Relaxed crystal structures

NbAlB (Cmcm), relaxed in r2SCAN:
{"group": "Cmcm", "cell": {"a": 3.33, "b": 14.638, "c": 3.109}, "sites": [["Nb", "4c", 0, 0.4115, 0.25], ["Al", "4c", 0, 0.2008, 0.25], ["B", "4c", 0, 0.0303, 0.25]]}

Nb2ZnAl7 (Amm2), relaxed in r2SCAN:
{"group": "Amm2", "cell": {"a": 3.888, "b": 3.822, "c": 21.084}, "sites": [["Nb", "2a", 0, 0, 0.149], ["Nb", "2b", 0.5, 0, 0.8528], ["Al", "2a", 0, 0, 0.752], ["Al", "2b", 0.5, 0, 0.2517], ["Al", "2a", 0, 0, 0.3522], ["Al", "2b", 0.5, 0, 0.6522], ["Zn", "2a", 0, 0, 0.9501], ["Al", "2b", 0.5, 0, 0.0522], ["Al", "2a", 0, 0, 0.5485], ["Al", "2b", 0.5, 0, 0.4538]]}

Nb5Ga2Al15 (Cmmm), relaxed in r2SCAN:
{"group": "Cmmm", "cell": {"a": 3.842, "b": 47.335, "c": 3.827}, "sites": [["Nb", "2a", 0, 0, 0], ["Nb", "4j", 0, 0.4089, 0.5], ["Nb", "4i", 0, 0.1822, 0], ["Ga", "4i", 0, 0.0907, 0], ["Al", "2c", 0.5, 0, 0.5], ["Al", "4j", 0, 0.0451, 0.5], ["Al", "4i", 0, 0.4548, 0], ["Al", "4j", 0, 0.1364, 0.5], ["Al", "4i", 0, 0.3635, 0], ["Al", "4j", 0, 0.3187, 0.5], ["Al", "4j", 0, 0.2283, 0.5], ["Al", "4i", 0, 0.2742, 0]]}

Nb5Ga3Al18 (Cmmm), relaxed in r2SCAN:
{"group": "Cmmm", "cell": {"a": 3.853, "b": 55.207, "c": 3.859}, "sites": [["Nb", "2a", 0, 0, 0], ["Nb", "4j", 0, 0.4219, 0.5], ["Nb", "4i", 0, 0.156, 0], ["Ga", "4i", 0, 0.0779, 0], ["Ga", "2c", 0.5, 0, 0.5], ["Al", "4j", 0, 0.039, 0.5], ["Al", "4i", 0, 0.461, 0], ["Al", "4j", 0, 0.117, 0.5], ["Al", "4i", 0, 0.383, 0], ["Al", "4j", 0, 0.3446, 0.5], ["Al", "4j", 0, 0.1939, 0.5], ["Al", "4i", 0, 0.3063, 0], ["Al", "4i", 0, 0.2321, 0], ["Al", "4j", 0, 0.2696, 0.5]]}

Ti2Nb5Ga3Al20 (Cmmm), relaxed in r2SCAN:
{"group": "Cmmm", "cell": {"a": 3.845, "b": 63.805, "c": 3.842}, "sites": [["Nb", "2a", 0, 0, 0], ["Nb", "4j", 0, 0.4323, 0.5], ["Nb", "4i", 0, 0.1351, 0], ["Ti", "4j", 0, 0.2977, 0.5], ["Ga", "4i", 0, 0.0676, 0], ["Ga", "2c", 0.5, 0, 0.5], ["Al", "4j", 0, 0.0338, 0.5], ["Al", "4i", 0, 0.4662, 0], ["Al", "4j", 0, 0.1015, 0.5], ["Al", "4i", 0, 0.3985, 0], ["Al", "4j", 0, 0.365, 0.5], ["Al", "4j", 0, 0.1685, 0.5], ["Al", "4i", 0, 0.3315, 0], ["Al", "4i", 0, 0.2006, 0], ["Al", "4j", 0, 0.233, 0.5], ["Al", "4i", 0, 0.2659, 0]]}

Hf2Nb5Ga3Al20 (Cmmm), relaxed in r2SCAN:
{"group": "Cmmm", "cell": {"a": 3.872, "b": 64.395, "c": 3.866}, "sites": [["Nb", "2a", 0, 0, 0], ["Nb", "4j", 0, 0.4331, 0.5], ["Nb", "4i", 0, 0.1335, 0], ["Hf", "4j", 0, 0.2986, 0.5], ["Ga", "4i", 0, 0.0668, 0], ["Ga", "2c", 0.5, 0, 0.5], ["Al", "4j", 0, 0.0334, 0.5], ["Al", "4i", 0, 0.4666, 0], ["Al", "4j", 0, 0.1003, 0.5], ["Al", "4i", 0, 0.3997, 0], ["Al", "4j", 0, 0.3666, 0.5], ["Al", "4j", 0, 0.1665, 0.5], ["Al", "4i", 0, 0.3335, 0], ["Al", "4i", 0, 0.1994, 0], ["Al", "4j", 0, 0.2333, 0.5], ["Al", "4i", 0, 0.2657, 0]]}

Sc2Nb5Ga3Al20 (Cmmm), relaxed in r2SCAN:
{"group": "Cmmm", "cell": {"a": 3.874, "b": 64.488, "c": 3.874}, "sites": [["Nb", "2a", 0, 0, 0], ["Nb", "4j", 0, 0.4332, 0.5], ["Nb", "4i", 0, 0.1333, 0], ["Sc", "4j", 0, 0.2986, 0.5], ["Ga", "4i", 0, 0.0669, 0], ["Ga", "2c", 0.5, 0, 0.5], ["Al", "4j", 0, 0.0334, 0.5], ["Al", "4i", 0, 0.4666, 0], ["Al", "4j", 0, 0.1003, 0.5], ["Al", "4i", 0, 0.3997, 0], ["Al", "4j", 0, 0.366, 0.5], ["Al", "4j", 0, 0.1664, 0.5], ["Al", "4i", 0, 0.3334, 0], ["Al", "4i", 0, 0.2001, 0], ["Al", "4j", 0, 0.2339, 0.5], ["Al", "4i", 0, 0.2657, 0]]}

Sc2Nb5Ga3Al20 (Amm2), relaxed in r2SCAN:
{"group": "Amm2", "cell": {"a": 3.866, "b": 3.872, "c": 64.797}, "sites": [["Nb", "2a", 0, 0, 0], ["Nb", "2b", 0.5, 0, 0.434], ["Nb", "2b", 0.5, 0, 0.566], ["Nb", "2a", 0, 0, 0.1319], ["Nb", "2a", 0, 0, 0.868], ["Sc", "2b", 0.5, 0, 0.2997], ["Sc", "2b", 0.5, 0, 0.7007], ["Ga", "2a", 0, 0, 0.1959], ["Ga", "2a", 0, 0, 0.8023], ["Ga", "2b", 0.5, 0, 0.2332], ["Al", "2b", 0.5, 0, 0.7664], ["Al", "2b", 0.5, 0, 0.5], ["Al", "2b", 0.5, 0, 0.0329], ["Al", "2b", 0.5, 0, 0.967], ["Al", "2a", 0, 0, 0.467], ["Al", "2a", 0, 0, 0.5329], ["Al", "2a", 0, 0, 0.0658], ["Al", "2a", 0, 0, 0.9341], ["Al", "2b", 0.5, 0, 0.0989], ["Al", "2b", 0.5, 0, 0.901], ["Al", "2a", 0, 0, 0.401], ["Al", "2a", 0, 0, 0.5989], ["Al", "2b", 0.5, 0, 0.3677], ["Al", "2b", 0.5, 0, 0.6321], ["Al", "2b", 0.5, 0, 0.1647], ["Al", "2b", 0.5, 0, 0.8352], ["Al", "2a", 0, 0, 0.3351], ["Al", "2a", 0, 0, 0.6647], ["Al", "2a", 0, 0, 0.2656], ["Al", "2a", 0, 0, 0.7347]]}
